Relaxed structures from a DFT study of SiClI adsorbed on Si-terminated tetragonal MoSi2(112)

They can include metastable forms and reference structures, such as a clean host or a free molecule. Learned potentials proposed many of the starting structures, and made any amorphous part.

A slab (ClIMo24Si61), relaxed in rev-vdW-DF2 with the first 48 atoms held:
87
Lattice="12.8556 0 0 -3.222 9.6417 0 0 0 25" pbc="T T F"
Si 3.178 3.18 6
Si 9.606 3.18 6
Si -0.039 6.394 6
Si 6.389 6.394 6
Si 3.172 9.608 6
Si 9.6 9.608 6
Si 5.609 2.397 6.673
Si 12.036 2.397 6.673
Si 2.392 5.611 6.673
Si 8.82 5.611 6.673
Si -0.825 8.825 6.673
Si 5.603 8.825 6.673
Mo 1.581 1.583 7.321
Mo 8.009 1.583 7.321
Mo 4.793 4.797 7.321
Mo 11.22 4.797 7.321
Mo 1.576 8.011 7.321
Mo 8.004 8.011 7.321
Si 3.982 0.769 7.968
Si 10.41 0.769 7.968
Si 0.765 3.983 7.968
Si 7.193 3.983 7.968
Si 3.977 7.197 7.968
Si 10.404 7.197 7.968
Si 3.196 3.199 8.641
Si 9.624 3.199 8.641
Si -0.02 6.413 8.641
Si 6.407 6.413 8.641
Si 3.191 9.627 8.641
Si 9.619 9.627 8.641
Mo 5.597 2.385 9.289
Mo 12.024 2.385 9.289
Mo 2.38 5.599 9.289
Mo 8.808 5.599 9.289
Mo -0.836 8.813 9.289
Mo 5.591 8.813 9.289
Si 1.57 1.571 9.937
Si 7.997 1.571 9.937
Si 4.781 4.785 9.937
Si 11.209 4.785 9.937
Si 1.564 7.999 9.937
Si 7.992 7.999 9.937
Si 4 0.787 10.609
Si 10.428 0.787 10.609
Si 0.784 4.001 10.609
Si 7.212 4.001 10.609
Si 3.995 7.215 10.609
Si 10.423 7.215 10.609
Mo 3.188 3.186 11.263
Mo 9.616 3.197 11.267
Mo -0.028 6.404 11.276
Mo 6.402 6.4 11.264
Mo 3.181 9.612 11.261
Mo 9.612 9.612 11.258
Si 5.606 2.399 11.847
Si 12.036 2.405 11.856
Si 2.388 5.611 11.854
Si 8.828 5.618 11.905
Si -0.844 8.842 11.851
Si 5.608 8.828 11.85
Si 1.601 1.565 12.727
Si 8.018 1.56 12.731
Si 4.801 4.776 12.725
Si 11.213 4.79 12.738
Si 1.623 7.999 12.671
Si 8.016 7.984 12.741
Mo 4.042 0.822 13.173
Mo 10.453 0.806 13.167
Mo 0.808 4.016 13.171
Mo 7.215 4.008 13.153
Mo 4.021 7.237 13.176
Mo -2.391 7.264 13.22
Si 9.664 3.12 13.85
Si 9.642 9.581 13.838
Si 3.217 3.131 13.864
Si -0.006 6.297 13.892
Si 6.434 6.359 13.858
Si 3.224 9.573 13.863
Si -0.547 2.258 14.348
Si 5.858 2.292 14.328
Si 2.671 5.47 14.325
Si -0.397 8.623 14.28
Si 5.839 8.724 14.334
Si 8.945 5.327 14.477
Si 10.034 6.913 15.696
Cl 8.829 8.14 16.89
I -1.045 6.047 17.241

A slab (ClIMo24Si61), relaxed in rev-vdW-DF2 with the first 48 atoms held:
87
Lattice="12.8556 0 0 -3.222 9.6417 0 0 0 25" pbc="T T F"
Si 3.178 3.18 6
Si 9.606 3.18 6
Si -0.039 6.394 6
Si 6.389 6.394 6
Si 3.172 9.608 6
Si 9.6 9.608 6
Si 5.609 2.397 6.673
Si 12.036 2.397 6.673
Si 2.392 5.611 6.673
Si 8.82 5.611 6.673
Si -0.825 8.825 6.673
Si 5.603 8.825 6.673
Mo 1.581 1.583 7.321
Mo 8.009 1.583 7.321
Mo 4.793 4.797 7.321
Mo 11.22 4.797 7.321
Mo 1.576 8.011 7.321
Mo 8.004 8.011 7.321
Si 3.982 0.769 7.968
Si 10.41 0.769 7.968
Si 0.765 3.983 7.968
Si 7.193 3.983 7.968
Si 3.977 7.197 7.968
Si 10.404 7.197 7.968
Si 3.196 3.199 8.641
Si 9.624 3.199 8.641
Si -0.02 6.413 8.641
Si 6.407 6.413 8.641
Si 3.191 9.627 8.641
Si 9.619 9.627 8.641
Mo 5.597 2.385 9.289
Mo 12.024 2.385 9.289
Mo 2.38 5.599 9.289
Mo 8.808 5.599 9.289
Mo -0.836 8.813 9.289
Mo 5.591 8.813 9.289
Si 1.57 1.571 9.937
Si 7.997 1.571 9.937
Si 4.781 4.785 9.937
Si 11.209 4.785 9.937
Si 1.564 7.999 9.937
Si 7.992 7.999 9.937
Si 4 0.787 10.609
Si 10.428 0.787 10.609
Si 0.784 4.001 10.609
Si 7.212 4.001 10.609
Si 3.995 7.215 10.609
Si 10.423 7.215 10.609
Mo 3.184 3.193 11.273
Mo 9.609 3.189 11.261
Mo -0.023 6.391 11.26
Mo 6.403 6.401 11.259
Mo 3.184 9.615 11.266
Mo 9.612 9.623 11.269
Si 5.607 2.395 11.85
Si 12.016 2.42 11.821
Si 5.607 8.832 11.844
Si 2.388 5.607 11.938
Si 8.818 5.618 11.85
Si -0.819 8.824 11.855
Si 4.83 4.809 12.645
Si 1.611 1.564 12.712
Si 8.014 1.562 12.736
Si 11.214 4.782 12.739
Si 1.601 7.988 12.724
Si 8.006 7.992 12.736
Mo 4.031 0.806 13.171
Mo 10.444 0.808 13.176
Mo 0.786 4.022 13.223
Mo 7.225 4.022 13.172
Mo -2.41 7.233 13.164
Mo 4.036 7.229 13.165
Si -0.015 6.373 13.832
Si 3.212 3.136 13.858
Si 9.639 3.155 13.864
Si 6.43 6.355 13.866
Si 3.209 9.546 13.875
Si 9.664 9.532 13.868
Si -0.544 2.189 14.244
Si 5.864 2.262 14.32
Si 9.03 5.52 14.334
Si -0.563 8.704 14.345
Si 5.803 8.724 14.303
Si 2.889 5.456 14.579
Si 1.155 4.383 15.712
Cl -0.225 5.363 16.963
I 1.961 2.453 17.133

A slab (ClIMo24Si61), relaxed in rev-vdW-DF2 with the first 48 atoms held:
87
Lattice="12.8556 0 0 -3.222 9.6417 0 0 0 25" pbc="T T F"
Si 3.178 3.18 6
Si 9.606 3.18 6
Si -0.039 6.394 6
Si 6.389 6.394 6
Si 3.172 9.608 6
Si 9.6 9.608 6
Si 5.609 2.397 6.673
Si 12.036 2.397 6.673
Si 2.392 5.611 6.673
Si 8.82 5.611 6.673
Si -0.825 8.825 6.673
Si 5.603 8.825 6.673
Mo 1.581 1.583 7.321
Mo 8.009 1.583 7.321
Mo 4.793 4.797 7.321
Mo 11.22 4.797 7.321
Mo 1.576 8.011 7.321
Mo 8.004 8.011 7.321
Si 3.982 0.769 7.968
Si 10.41 0.769 7.968
Si 0.765 3.983 7.968
Si 7.193 3.983 7.968
Si 3.977 7.197 7.968
Si 10.404 7.197 7.968
Si 3.196 3.199 8.641
Si 9.624 3.199 8.641
Si -0.02 6.413 8.641
Si 6.407 6.413 8.641
Si 3.191 9.627 8.641
Si 9.619 9.627 8.641
Mo 5.597 2.385 9.289
Mo 12.024 2.385 9.289
Mo 2.38 5.599 9.289
Mo 8.808 5.599 9.289
Mo -0.836 8.813 9.289
Mo 5.591 8.813 9.289
Si 1.57 1.571 9.937
Si 7.997 1.571 9.937
Si 4.781 4.785 9.937
Si 11.209 4.785 9.937
Si 1.564 7.999 9.937
Si 7.992 7.999 9.937
Si 4 0.787 10.609
Si 10.428 0.787 10.609
Si 0.784 4.001 10.609
Si 7.212 4.001 10.609
Si 3.995 7.215 10.609
Si 10.423 7.215 10.609
Mo 3.186 3.197 11.264
Mo 9.615 3.187 11.264
Mo -0.025 6.4 11.265
Mo 6.4 6.405 11.275
Mo 3.185 9.612 11.26
Mo 9.609 9.613 11.261
Si 12.032 2.399 11.847
Si -0.819 8.828 11.849
Si 5.608 2.406 11.855
Si 2.402 5.617 11.903
Si 8.816 5.612 11.854
Si 5.583 8.842 11.852
Si 1.59 1.561 12.73
Si 8.025 1.563 12.729
Si 4.783 4.788 12.742
Si 11.23 4.778 12.723
Si 1.591 7.988 12.744
Si 8.049 8.001 12.673
Mo 4.024 0.808 13.164
Mo 10.468 0.822 13.174
Mo 0.784 4.007 13.151
Mo 7.235 4.015 13.172
Mo -2.406 7.238 13.177
Mo 4.039 7.26 13.225
Si 3.234 3.13 13.85
Si 9.643 3.132 13.864
Si 6.432 6.306 13.874
Si 0.009 6.366 13.857
Si 3.213 9.578 13.85
Si 9.651 9.575 13.863
Si -0.574 2.294 14.327
Si 5.869 2.263 14.346
Si 9.102 5.47 14.326
Si 6.016 8.635 14.282
Si -0.596 8.735 14.333
Si 2.485 5.348 14.476
Si 3.653 6.863 15.711
Cl 5.117 6.036 16.973
I 2.293 8.349 17.179

A slab (ClIMo24Si61), relaxed in rev-vdW-DF2 with the first 48 atoms held:
87
Lattice="12.8556 0 0 -3.222 9.6417 0 0 0 25" pbc="T T F"
Si 3.178 3.18 6
Si 9.606 3.18 6
Si -0.039 6.394 6
Si 6.389 6.394 6
Si 3.172 9.608 6
Si 9.6 9.608 6
Si 5.609 2.397 6.673
Si 12.036 2.397 6.673
Si 2.392 5.611 6.673
Si 8.82 5.611 6.673
Si -0.825 8.825 6.673
Si 5.603 8.825 6.673
Mo 1.581 1.583 7.321
Mo 8.009 1.583 7.321
Mo 4.793 4.797 7.321
Mo 11.22 4.797 7.321
Mo 1.576 8.011 7.321
Mo 8.004 8.011 7.321
Si 3.982 0.769 7.968
Si 10.41 0.769 7.968
Si 0.765 3.983 7.968
Si 7.193 3.983 7.968
Si 3.977 7.197 7.968
Si 10.404 7.197 7.968
Si 3.196 3.199 8.641
Si 9.624 3.199 8.641
Si -0.02 6.413 8.641
Si 6.407 6.413 8.641
Si 3.191 9.627 8.641
Si 9.619 9.627 8.641
Mo 5.597 2.385 9.289
Mo 12.024 2.385 9.289
Mo 2.38 5.599 9.289
Mo 8.808 5.599 9.289
Mo -0.836 8.813 9.289
Mo 5.591 8.813 9.289
Si 1.57 1.571 9.937
Si 7.997 1.571 9.937
Si 4.781 4.785 9.937
Si 11.209 4.785 9.937
Si 1.564 7.999 9.937
Si 7.992 7.999 9.937
Si 4 0.787 10.609
Si 10.428 0.787 10.609
Si 0.784 4.001 10.609
Si 7.212 4.001 10.609
Si 3.995 7.215 10.609
Si 10.423 7.215 10.609
Mo 3.199 3.188 11.275
Mo 9.608 3.192 11.266
Mo -0.013 6.417 11.313
Mo 6.404 6.397 11.258
Mo 3.182 9.621 11.266
Mo 9.603 9.62 11.261
Si -0.812 8.819 11.85
Si 5.608 8.828 11.844
Si 5.604 2.394 11.852
Si 12.033 2.398 11.854
Si 2.379 5.62 11.91
Si 8.819 5.608 11.852
Si 1.547 1.586 12.704
Si 8.008 1.572 12.708
Si 4.823 4.792 12.669
Si 11.193 4.784 12.726
Si 1.6 8.023 12.7
Si 7.993 8.005 12.722
Mo 0.79 4.005 13.149
Mo 4.037 7.227 13.14
Mo 4.016 0.807 13.166
Mo 10.441 0.811 13.18
Mo 7.224 4.021 13.178
Mo -2.42 7.242 13.163
Si 12.768 0.009 13.858
Si 3.172 3.113 13.861
Si 9.586 3.207 13.869
Si -0.127 6.371 13.893
Si 6.396 6.404 13.855
Si 3.175 9.556 13.885
Si 5.807 2.293 14.33
Si 11.99 2.582 14.34
Si 8.814 5.736 14.342
Si 5.642 8.859 14.32
Si -0.977 9.086 14.309
Si 2.788 5.401 14.414
Si 1.227 6.347 15.855
I 1.838 8.414 17.145
Cl 0.151 5.198 17.226

A slab (ClIMo24Si61), relaxed in rev-vdW-DF2 with the first 48 atoms held:
87
Lattice="12.8556 0 0 -3.222 9.6417 0 0 0 25" pbc="T T F"
Si 3.178 3.18 6
Si 9.606 3.18 6
Si -0.039 6.394 6
Si 6.389 6.394 6
Si 3.172 9.608 6
Si 9.6 9.608 6
Si 5.609 2.397 6.673
Si 12.036 2.397 6.673
Si 2.392 5.611 6.673
Si 8.82 5.611 6.673
Si -0.825 8.825 6.673
Si 5.603 8.825 6.673
Mo 1.581 1.583 7.321
Mo 8.009 1.583 7.321
Mo 4.793 4.797 7.321
Mo 11.22 4.797 7.321
Mo 1.576 8.011 7.321
Mo 8.004 8.011 7.321
Si 3.982 0.769 7.968
Si 10.41 0.769 7.968
Si 0.765 3.983 7.968
Si 7.193 3.983 7.968
Si 3.977 7.197 7.968
Si 10.404 7.197 7.968
Si 3.196 3.199 8.641
Si 9.624 3.199 8.641
Si -0.02 6.413 8.641
Si 6.407 6.413 8.641
Si 3.191 9.627 8.641
Si 9.619 9.627 8.641
Mo 5.597 2.385 9.289
Mo 12.024 2.385 9.289
Mo 2.38 5.599 9.289
Mo 8.808 5.599 9.289
Mo -0.836 8.813 9.289
Mo 5.591 8.813 9.289
Si 1.57 1.571 9.937
Si 7.997 1.571 9.937
Si 4.781 4.785 9.937
Si 11.209 4.785 9.937
Si 1.564 7.999 9.937
Si 7.992 7.999 9.937
Si 4 0.787 10.609
Si 10.428 0.787 10.609
Si 0.784 4.001 10.609
Si 7.212 4.001 10.609
Si 3.995 7.215 10.609
Si 10.423 7.215 10.609
Mo 3.187 3.193 11.263
Mo 9.609 3.192 11.261
Mo -0.017 6.402 11.277
Mo 6.391 6.407 11.266
Mo 3.186 9.612 11.258
Mo 9.626 9.632 11.311
Si 5.613 2.4 11.845
Si 12.048 2.391 11.853
Si 2.388 5.609 11.851
Si 8.816 5.611 11.851
Si -0.838 8.835 11.907
Si 5.602 8.823 11.853
Si 1.606 1.596 12.695
Si 7.999 1.577 12.723
Si 4.791 4.788 12.71
Si 11.188 4.797 12.705
Si 1.604 8.006 12.675
Si 7.978 7.999 12.723
Mo 4.04 0.8 13.145
Mo 10.43 7.218 13.143
Mo 10.442 0.814 13.163
Mo 0.803 4.021 13.171
Mo 7.223 4.026 13.181
Mo 4.007 7.236 13.178
Si 3.19 3.138 13.866
Si 9.553 3.222 13.858
Si -0.046 6.329 13.863
Si 6.371 6.423 13.87
Si 3.183 9.617 13.855
Si 9.512 9.576 13.895
Si 5.655 2.421 14.324
Si 11.886 2.655 14.314
Si 2.584 5.516 14.332
Si 8.777 5.797 14.334
Si 5.612 8.937 14.345
Si -0.453 8.617 14.415
Si -1.995 9.597 15.858
Cl 1.753 1.713 16.874
I 9.482 8.32 17.492
